Relaxed structures: Rh2CoSb

In Rh2CoSb, every Co atom was replaced by Fe, Ni or Ir. Each began in the structure of Rh2CoSb, and the atoms and the lattice relaxed within its symmetry.

Rh2CoSb (I4/mmm), spin-polarized, relaxed in HISS (our DFT code):
{"group": "I4/mmm", "cell": {"a": 4.107, "c": 6.911}, "sites": [["Co", "2a", 0, 0, 0], ["Rh", "4d", 0, 0.5, 0.25], ["Sb", "2b", 0, 0, 0.5]]}

Rh2CoSb (I4/mmm), spin-polarized, relaxed in LDA (SIESTA):
{"group": "I4/mmm", "cell": {"a": 3.916, "c": 7.308}, "sites": [["Co", "2a", 0, 0, 0], ["Rh", "4d", 0, 0.5, 0.25], ["Sb", "2b", 0, 0, 0.5]]}

Rh2FeSb (I4/mmm), spin-polarized, relaxed in r2SCAN (our DFT code):
{"group": "I4/mmm", "cell": {"a": 4.03, "c": 7.323}, "sites": [["Fe", "2a", 0, 0, 0], ["Rh", "4d", 0, 0.5, 0.25], ["Sb", "2b", 0, 0, 0.5]]}

Rh2FeSb (I4/mmm), spin-polarized, relaxed in HSE06 (our DFT code):
{"group": "I4/mmm", "cell": {"a": 4.096, "c": 7.104}, "sites": [["Fe", "2a", 0, 0, 0], ["Rh", "4d", 0, 0.5, 0.25], ["Sb", "2b", 0, 0, 0.5]]}

Rh2FeSb (I4/mmm), spin-polarized, relaxed in HISS (our DFT code):
{"group": "I4/mmm", "cell": {"a": 4.118, "c": 6.999}, "sites": [["Fe", "2a", 0, 0, 0], ["Rh", "4d", 0, 0.5, 0.25], ["Sb", "2b", 0, 0, 0.5]]}

Rh2NiSb (I4/mmm), spin-polarized, relaxed in PBEsol (our DFT code):
{"group": "I4/mmm", "cell": {"a": 3.999, "c": 7.072}, "sites": [["Ni", "2a", 0, 0, 0], ["Rh", "4d", 0, 0.5, 0.25], ["Sb", "2b", 0, 0, 0.5]]}

Rh2NiSb (I4/mmm), spin-polarized, relaxed in HSE06 (our DFT code):
{"group": "I4/mmm", "cell": {"a": 4.05, "c": 7.045}, "sites": [["Ni", "2a", 0, 0, 0], ["Rh", "4d", 0, 0.5, 0.25], ["Sb", "2b", 0, 0, 0.5]]}

Rh2NiSb (I4/mmm), spin-polarized, relaxed in HISS (our DFT code):
{"group": "I4/mmm", "cell": {"a": 4.057, "c": 6.969}, "sites": [["Ni", "2a", 0, 0, 0], ["Rh", "4d", 0, 0.5, 0.25], ["Sb", "2b", 0, 0, 0.5]]}

Rh2IrSb (I4/mmm), relaxed in PBEsol (our DFT code):
{"group": "I4/mmm", "cell": {"a": 3.969, "c": 7.654}, "sites": [["Ir", "2a", 0, 0, 0], ["Rh", "4d", 0, 0.5, 0.25], ["Sb", "2b", 0, 0, 0.5]]}

Rh2IrSb (I4/mmm), relaxed in HSE06 (our DFT code):
{"group": "I4/mmm", "cell": {"a": 3.964, "c": 7.661}, "sites": [["Ir", "2a", 0, 0, 0], ["Rh", "4d", 0, 0.5, 0.25], ["Sb", "2b", 0, 0, 0.5]]}

Rh2IrSb (I4/mmm), relaxed in HISS (our DFT code):
{"group": "I4/mmm", "cell": {"a": 3.945, "c": 7.642}, "sites": [["Ir", "2a", 0, 0, 0], ["Rh", "4d", 0, 0.5, 0.25], ["Sb", "2b", 0, 0, 0.5]]}

Rh2IrSb (I4/mmm), relaxed in LDA (SIESTA):
{"group": "I4/mmm", "cell": {"a": 3.965, "c": 7.621}, "sites": [["Ir", "2a", 0, 0, 0], ["Rh", "4d", 0, 0.5, 0.25], ["Sb", "2b", 0, 0, 0.5]]}

Rh2IrSb (I4/mmm), held on the lattice of Rh2CoSb, relaxed in r2SCAN (our DFT code):
{"group": "I4/mmm", "cell": {"a": 4.026, "c": 7.186}, "sites": [["Ir", "2a", 0, 0, 0], ["Rh", "4d", 0, 0.5, 0.25], ["Sb", "2b", 0, 0, 0.5]]}

Rh2IrSb (I4/mmm), held on the lattice of Rh2CoSb, relaxed in PBEsol (our DFT code):
{"group": "I4/mmm", "cell": {"a": 3.948, "c": 7.282}, "sites": [["Ir", "2a", 0, 0, 0], ["Rh", "4d", 0, 0.5, 0.25], ["Sb", "2b", 0, 0, 0.5]]}

Rh2IrSb (I4/mmm), held on the lattice of Rh2CoSb, relaxed in HSE06 (our DFT code):
{"group": "I4/mmm", "cell": {"a": 4.095, "c": 6.994}, "sites": [["Ir", "2a", 0, 0, 0], ["Rh", "4d", 0, 0.5, 0.25], ["Sb", "2b", 0, 0, 0.5]]}

Rh2IrSb (I4/mmm), held on the lattice of Rh2CoSb, relaxed in HISS (our DFT code):
{"group": "I4/mmm", "cell": {"a": 4.107, "c": 6.911}, "sites": [["Ir", "2a", 0, 0, 0], ["Rh", "4d", 0, 0.5, 0.25], ["Sb", "2b", 0, 0, 0.5]]}
